Relaxed crystal structures

TaMo2O8 (Cm), relaxed in r2SCAN+U+rVV10:
{"group": "Cm", "cell": {"a": 9.299, "b": 5.931, "c": 5.706, "beta": 94.04}, "sites": [["Ta", "2a", 0, 0, 0], ["Mo", "2a", 0.3438, 0, 0.3277], ["Mo", "2a", 0.6339, 0, 0.6963], ["O", "2a", 0.1533, 0, 0.2986], ["O", "2a", 0.4026, 0, 0.6287], ["O", "2a", 0.6489, 0, 0.4025], ["O", "2a", 0.839, 0, 0.7933], ["O", "4b", 0.1071, 0.228, 0.862], ["O", "4b", 0.4034, 0.2506, 0.1954]]}

MoO3 (P63/m), relaxed in r2SCAN+U:
{"group": "P6_3/m", "cell": {"a": 10.727, "c": 3.701}, "sites": [["Mo", "6h", 0.3525, 0.461, 0.25], ["O", "6h", 0.2681, 0.2815, 0.25], ["O", "6h", 0.215, 0.5, 0.25], ["O", "6h", 0.5782, 0.4992, 0.25]]}

KMoReO7 (Cmc21), relaxed in r2SCAN+U+rVV10:
{"group": "Cmc2_1", "cell": {"a": 5.457, "b": 21.386, "c": 5.024}, "sites": [["K", "4a", 0, 0.0669, 0], ["Mo", "4a", 0, 0.2346, 0.2148], ["Re", "4a", 0, 0.4119, 0.9565], ["O", "4a", 0, 0.161, 0.3465], ["O", "4a", 0, 0.3387, 0.106], ["O", "4a", 0, 0.4064, 0.614], ["O", "8b", 0.2468, 0.0453, 0.5497], ["O", "8b", 0.2475, 0.27, 0.4847]]}

RbMoReO7 (Cmc21), relaxed in r2SCAN+U+rVV10:
{"group": "Cmc2_1", "cell": {"a": 5.512, "b": 21.083, "c": 5.113}, "sites": [["Rb", "4a", 0, 0.0787, 0], ["Mo", "4a", 0, 0.2367, 0.2755], ["Re", "4a", 0, 0.4118, 0.9827], ["O", "4a", 0, 0.1636, 0.42], ["O", "4a", 0, 0.341, 0.161], ["O", "4a", 0, 0.3989, 0.6506], ["O", "8b", 0.2503, 0.0427, 0.5559], ["O", "8b", 0.2515, 0.2709, 0.5493]]}

CsMoReO7 (Cc), relaxed in r2SCAN+U+rVV10:
{"group": "Cc", "cell": {"a": 5.577, "b": 21.517, "c": 5.286, "beta": 88.36}, "sites": [["Cs", "4a", 0.05, 0.079, 0.015], ["Mo", "4a", -0.0514, 0.239, 0.2818], ["Re", "4a", 0.0357, 0.4041, 0.9956], ["O", "4a", -0.0764, 0.1675, 0.4267], ["O", "4a", 0.9853, 0.3398, 0.1974], ["O", "4a", 0.0477, 0.3871, 0.6783], ["O", "4a", 0.2722, 0.4513, 0.0722], ["O", "4a", 0.787, 0.4509, 0.0308], ["O", "4a", 0.2115, 0.2633, 0.568], ["O", "4a", 0.7009, 0.2731, 0.5682]]}

CsMoReO7 (Cc), relaxed in r2SCAN+U+rVV10:
{"group": "Cc", "cell": {"a": 5.605, "b": 20.93, "c": 5.318, "beta": 92.43}, "sites": [["Cs", "4a", 0.05, 0.0886, 0.015], ["Mo", "4a", -0.012, 0.2441, 0.3765], ["Re", "4a", 0.0459, 0.4102, 0.018], ["O", "4a", 0.0176, 0.1662, 0.4691], ["O", "4a", 0.051, 0.3433, 0.2193], ["O", "4a", 0.0538, 0.3892, 0.7069], ["O", "4a", 0.2805, 0.461, 0.0859], ["O", "4a", 0.7906, 0.4542, 0.053], ["O", "4a", 0.2937, 0.2664, 0.5928], ["O", "4a", 0.7833, 0.2722, 0.5886]]}

CsMoReO7 (Cmc21), relaxed in r2SCAN+U+rVV10:
{"group": "Cmc2_1", "cell": {"a": 5.585, "b": 20.769, "c": 5.367}, "sites": [["Cs", "4a", 0, 0.09, 0], ["Mo", "4a", 0, 0.2466, 0.4005], ["Re", "4a", 0, 0.4101, 0.0045], ["O", "4a", 0, 0.1655, 0.4539], ["O", "4a", 0, 0.3423, 0.2028], ["O", "4a", 0, 0.3899, 0.6946], ["O", "8b", 0.2454, 0.4579, 0.0579], ["O", "8b", 0.2493, 0.2303, 0.0829]]}

CsMoTcO7 (Cmc21), relaxed in r2SCAN+U+rVV10:
{"group": "Cmc2_1", "cell": {"a": 5.557, "b": 20.735, "c": 5.356}, "sites": [["Cs", "4a", 0, 0.0905, 0], ["Mo", "4a", 0, 0.2462, 0.4007], ["Tc", "4a", 0, 0.4105, 0.0069], ["O", "4a", 0, 0.1652, 0.4564], ["O", "4a", 0, 0.3437, 0.2084], ["O", "4a", 0, 0.3885, 0.7016], ["O", "8b", 0.245, 0.4579, 0.0575], ["O", "8b", 0.2479, 0.2305, 0.0842]]}

TlMoReO7 (Cmc21), relaxed in r2SCAN+U+rVV10:
{"group": "Cmc2_1", "cell": {"a": 5.509, "b": 20.41, "c": 5.184}, "sites": [["Tl", "4a", 0, 0.0866, 0], ["Mo", "4a", 0, 0.2446, 0.3812], ["Re", "4a", 0, 0.415, 0.0041], ["O", "4a", 0, 0.1626, 0.45], ["O", "4a", 0, 0.3418, 0.1803], ["O", "4a", 0, 0.4019, 0.6758], ["O", "8b", 0.2502, 0.4615, 0.0817], ["O", "8b", 0.2468, 0.2284, 0.0669]]}

CsMoTcO7 (Pmn21), relaxed in r2SCAN+U+rVV10:
{"group": "Pmn2_1", "cell": {"a": 5.518, "b": 10.553, "c": 5.362}, "sites": [["Cs", "2a", 0, 0.1823, 0], ["Mo", "2a", 0, 0.4915, 0.397], ["Tc", "2a", 0, 0.8142, 0.0041], ["O", "2a", 0, 0.3324, 0.453], ["O", "2a", 0, 0.6856, 0.2117], ["O", "2a", 0, 0.767, 0.7016], ["O", "4b", 0.2455, 0.9093, 0.0484], ["O", "4b", 0.2464, 0.4627, 0.0809]]}

CsMoTcO7 (Pma2), relaxed in r2SCAN+U+rVV10:
{"group": "Pma2", "cell": {"a": 7.188, "b": 7.514, "c": 7.077}, "sites": [["Cs", "2c", 0.75, 0.8205, 0.555], ["Mo", "2a", 0, 0, 0.0097], ["Tc", "2c", 0.75, 0.3328, 0.2899], ["O", "2c", 0.75, 0.946, 0.0867], ["O", "4d", 0.9556, 0.1716, 0.8588], ["O", "4d", 0.9453, 0.1975, 0.2661], ["O", "2c", 0.75, 0.4241, 0.5093], ["O", "2c", 0.75, 0.497, 0.1283]]}

CsMoTcO7 (Pnnm), relaxed in r2SCAN+U+rVV10:
{"group": "Pnnm", "cell": {"a": 20.822, "b": 5.358, "c": 5.547}, "sites": [["Cs", "4g", 0.0901, 0.703, 0], ["Mo", "4g", 0.246, 0.1014, 0], ["Tc", "4g", 0.4096, 0.7072, 0], ["O", "4g", 0.1654, 0.1571, 0], ["O", "4g", 0.3437, 0.9112, 0], ["O", "4g", 0.3869, 0.403, 0], ["O", "8h", 0.457, 0.7545, 0.2456], ["O", "8h", 0.2308, 0.7848, 0.2475]]}
